Relaxed structures from a DFT study of the (011) twin boundary in monoclinic HfO2

They can include metastable forms and reference structures, such as a clean host or a free molecule. Learned potentials proposed many of the starting structures, and made any amorphous part.

The boundary's supercell (108 Hf and 216 O atoms), relaxed in r2SCAN:
324
Lattice="9.3556 -7.3571 0 5.9847 7.3571 0 -0.0218 0.1695 32.8333" pbc="T T T"
O 5.211 -1.808 0.64
O 10.325 -1.808 0.64
O 6.082 5.549 0.64
O 2.31 0.964 0.826
O 7.424 0.965 0.826
O 12.537 0.964 0.826
Hf 8.119 -4.908 0.935
O 7.482 -2.863 0.949
O 12.595 -2.863 0.949
Hf 3.877 2.449 0.935
Hf 8.991 2.449 0.935
O 8.353 4.494 0.949
Hf 3.45 -0.922 1.199
Hf 8.563 -0.922 1.199
Hf 13.676 -0.922 1.199
O 9.886 -4.351 1.829
O 5.643 3.006 1.829
O 10.757 3.006 1.829
O 8.828 -6.707 1.895
O 4.586 0.65 1.895
O 9.699 0.65 1.895
Hf 5.916 -2.757 2.442
Hf 11.03 -2.757 2.442
Hf 6.787 4.601 2.442
O 1.881 -0.797 2.712
O 6.994 -0.797 2.712
O 12.107 -0.797 2.712
Hf 1.214 1.24 2.803
Hf 6.327 1.24 2.804
Hf 11.441 1.24 2.804
O 7.058 -4.624 2.869
O 4.127 -1.93 2.949
O 9.24 -1.93 2.949
O 2.816 2.733 2.869
O 7.929 2.733 2.869
O 4.998 5.427 2.949
O 9.468 -5.449 4.393
O 5.225 1.908 4.393
O 10.339 1.908 4.393
O 6.555 -2.707 4.498
O 11.668 -2.707 4.498
Hf 3.053 -1.166 4.511
Hf 8.167 -1.166 4.511
Hf 13.28 -1.166 4.511
O 7.426 4.65 4.498
O 2.41 0.867 4.663
O 7.524 0.867 4.663
O 12.637 0.867 4.663
Hf 7.691 -4.565 4.899
Hf 3.449 2.792 4.899
Hf 8.563 2.792 4.899
O 4.92 -0.62 5.172
O 10.033 -0.619 5.172
O 5.791 6.738 5.173
O 8.837 -2.927 5.551
O 4.595 4.431 5.551
O 9.708 4.431 5.55
Hf 0.791 0.874 6.209
Hf 5.905 0.874 6.209
Hf 11.018 0.874 6.209
O 6.146 -4.457 6.412
O 11.26 -4.456 6.412
Hf 5.456 -2.348 6.391
Hf 10.569 -2.348 6.391
O 2.086 -0.941 6.435
O 7.2 -0.941 6.435
O 12.313 -0.941 6.435
O 7.017 2.9 6.412
Hf 6.327 5.009 6.391
O 8.523 -5.394 6.753
O 4.281 1.963 6.753
O 9.395 1.963 6.753
O 4.827 -0.619 7.639
O 9.94 -0.618 7.638
O 5.699 6.739 7.639
Hf 7.396 -4.613 8.19
O 6.59 -2.693 8.195
O 11.703 -2.693 8.195
Hf 3.154 2.745 8.19
Hf 8.268 2.745 8.19
O 7.461 4.664 8.195
Hf 2.952 -1.053 8.259
Hf 8.066 -1.053 8.259
Hf 13.179 -1.053 8.259
O 1.943 0.947 8.286
O 7.057 0.947 8.287
O 12.17 0.948 8.286
O 3.97 -2.919 8.423
O 9.084 -2.919 8.423
O 4.841 4.438 8.423
O 8.536 -5.426 9.666
O 4.294 1.931 9.666
O 9.407 1.931 9.665
Hf 5.364 -2.549 9.943
Hf 10.478 -2.548 9.943
Hf 6.235 4.809 9.943
O 1.79 -1.039 10.023
O 6.903 -1.039 10.023
O 12.017 -1.039 10.023
O 6.142 -4.514 10.078
O 11.256 -4.514 10.078
O 7.013 2.843 10.078
Hf 0.811 0.864 10.182
Hf 5.924 0.864 10.182
Hf 11.037 0.864 10.182
O 4.413 -0.719 10.399
O 9.526 -0.719 10.399
O 14.64 -0.719 10.399
O 8.907 -3.102 11.176
O 4.665 4.255 11.176
O 9.778 4.255 11.177
Hf 7.689 -4.669 11.533
Hf 3.447 2.688 11.533
Hf 8.56 2.688 11.533
O 2.336 0.794 11.74
O 7.449 0.794 11.74
O 12.563 0.794 11.74
Hf 2.963 -1.258 11.845
Hf 8.077 -1.258 11.845
Hf 13.19 -1.258 11.845
O 9.32 -5.836 12.045
O 6.52 -2.702 11.95
O 11.633 -2.702 11.95
O 5.078 1.521 12.045
O 10.191 1.521 12.045
O 7.391 4.655 11.95
O 4.262 -1.601 13.372
O 9.376 -1.6 13.372
O 5.134 5.757 13.372
O 7.016 -4.669 13.546
O 2.774 2.688 13.546
O 7.888 2.688 13.546
Hf 1.202 1.233 13.633
Hf 6.315 1.233 13.633
Hf 11.429 1.233 13.633
O 1.878 -0.782 13.738
O 6.992 -0.782 13.738
O 12.105 -0.782 13.738
Hf 5.877 -2.74 13.956
Hf 10.99 -2.74 13.956
Hf 6.748 4.617 13.956
O 9.749 -4.289 14.357
O 5.507 3.068 14.357
O 10.62 3.068 14.356
O 8.918 -6.662 14.758
O 4.676 0.695 14.758
O 9.789 0.695 14.757
Hf 3.445 -0.852 15.196
Hf 8.559 -0.852 15.196
Hf 13.672 -0.852 15.196
O 7.45 -2.812 15.416
O 12.564 -2.812 15.416
O 8.321 4.545 15.415
Hf 8.117 -4.838 15.502
Hf 3.875 2.519 15.502
Hf 8.988 2.519 15.502
O 2.313 1.061 15.61
O 7.427 1.061 15.61
O 12.54 1.061 15.61
O 5.084 -1.956 15.779
O 10.197 -1.956 15.779
O 5.955 5.401 15.779
O 9.364 -5.232 17.054
O 5.122 2.125 17.054
O 10.235 2.125 17.054
O 2.778 -0.891 17.223
O 7.892 -0.891 17.223
O 13.005 -0.891 17.223
Hf 6.33 -2.349 17.332
Hf 11.444 -2.349 17.332
Hf 7.202 5.008 17.332
O 6.997 -4.376 17.418
O 2.755 2.981 17.418
O 7.868 2.981 17.418
Hf 1.646 1.022 17.637
Hf 6.76 1.022 17.637
Hf 11.873 1.022 17.637
O 5.53 -0.525 18.076
O 10.643 -0.525 18.076
O 6.401 6.832 18.076
O 4.698 -2.898 18.477
O 9.812 -2.898 18.477
O 5.569 4.459 18.477
Hf 8.571 -4.448 18.877
Hf 4.328 2.909 18.877
Hf 9.442 2.91 18.877
O 3.214 0.951 19.095
O 8.327 0.951 19.095
O 13.44 0.951 19.095
Hf 3.89 -1.064 19.2
Hf 9.003 -1.064 19.2
Hf 14.117 -1.064 19.2
O 7.431 -2.519 19.287
O 12.544 -2.519 19.287
O 8.302 4.838 19.287
O 10.185 -5.587 19.462
O 5.943 1.77 19.462
O 11.056 1.77 19.462
O 5.127 -1.352 20.788
O 10.241 -1.352 20.788
O 5.999 6.005 20.788
O 7.927 -4.486 20.883
O 3.685 2.871 20.883
O 8.798 2.871 20.883
Hf 2.128 1.427 20.988
Hf 7.242 1.428 20.988
Hf 12.355 1.428 20.988
O 2.756 -0.625 21.093
O 7.869 -0.625 21.093
O 12.983 -0.625 21.093
Hf 6.758 -2.518 21.301
Hf 11.871 -2.518 21.301
Hf 7.629 4.839 21.301
O 5.54 -4.085 21.657
O 10.654 -4.085 21.657
O 6.412 3.272 21.657
O 0.679 0.889 22.434
O 5.793 0.889 22.435
O 10.906 0.889 22.435
Hf 4.281 -0.694 22.651
Hf 9.395 -0.694 22.651
Hf 14.508 -0.694 22.651
O 8.305 -2.674 22.755
O 3.302 1.208 22.81
O 8.415 1.208 22.81
O 13.529 1.208 22.81
O 4.063 4.683 22.755
O 9.177 4.684 22.755
Hf 9.083 -4.639 22.891
Hf 4.841 2.718 22.891
Hf 9.955 2.718 22.89
O 5.912 -1.762 23.168
O 11.025 -1.762 23.168
O 6.783 5.595 23.168
O 10.477 -4.269 24.41
O 6.235 3.088 24.41
O 11.348 3.088 24.411
O 3.149 -0.778 24.547
O 8.262 -0.778 24.547
O 13.375 -0.778 24.547
O 7.857 -4.495 24.638
Hf 7.051 -2.575 24.643
Hf 12.164 -2.575 24.643
Hf 2.14 1.222 24.575
Hf 7.253 1.223 24.575
Hf 12.366 1.223 24.575
O 3.615 2.862 24.638
O 8.729 2.863 24.638
Hf 7.922 4.782 24.643
O 9.62 -6.569 25.195
O 5.378 0.788 25.195
O 10.491 0.788 25.195
O 5.924 -1.794 26.08
O 11.037 -1.794 26.08
O 6.795 5.563 26.08
Hf 8.991 -4.839 26.443
O 8.301 -2.731 26.421
O 3.005 1.111 26.398
O 8.119 1.111 26.398
O 13.232 1.11 26.398
Hf 4.749 2.517 26.443
Hf 9.863 2.518 26.443
O 4.059 4.626 26.421
O 9.173 4.626 26.421
Hf 4.301 -0.705 26.625
Hf 9.414 -0.705 26.625
Hf 14.527 -0.705 26.625
O 5.61 -4.261 27.283
O 10.724 -4.261 27.282
O 6.482 3.096 27.283
O 9.528 -6.568 27.661
O 5.285 0.789 27.661
O 10.399 0.789 27.661
Hf 6.756 -2.623 27.934
Hf 11.869 -2.623 27.934
Hf 7.627 4.735 27.934
O 2.682 -0.697 28.171
O 7.795 -0.697 28.171
O 12.908 -0.697 28.171
O 7.892 -4.481 28.335
Hf 2.039 1.336 28.322
Hf 7.152 1.336 28.322
Hf 12.265 1.336 28.322
O 3.65 2.876 28.335
O 8.764 2.876 28.335
O 4.98 -1.738 28.441
O 10.093 -1.738 28.441
O 5.851 5.619 28.441
O 10.321 -5.258 29.885
O 6.078 2.1 29.885
O 11.192 2.1 29.885
O 7.389 -2.564 29.964
O 12.503 -2.564 29.964
Hf 3.878 -1.07 30.03
Hf 8.991 -1.07 30.03
Hf 14.105 -1.07 30.03
O 8.261 4.793 29.964
O 3.211 0.967 30.122
O 8.325 0.966 30.121
O 13.438 0.967 30.121
Hf 8.531 -4.431 30.391
Hf 4.289 2.926 30.391
Hf 9.402 2.926 30.391
O 5.619 -0.48 30.938
O 10.733 -0.48 30.938
O 6.49 6.877 30.938
O 4.562 -2.836 31.004
O 9.675 -2.836 31.005
O 5.433 4.521 31.005
Hf 1.642 1.092 31.634
Hf 6.756 1.092 31.634
Hf 11.869 1.092 31.634
O 6.965 -4.325 31.884
Hf 6.328 -2.28 31.898
Hf 11.441 -2.28 31.898
O 2.723 3.032 31.884
O 7.837 3.032 31.884
Hf 7.199 5.077 31.898
O 2.782 -0.795 32.008
O 7.895 -0.795 32.008
O 13.008 -0.795 32.008
O 9.236 -5.38 32.193
O 4.994 1.977 32.193
O 10.107 1.977 32.193
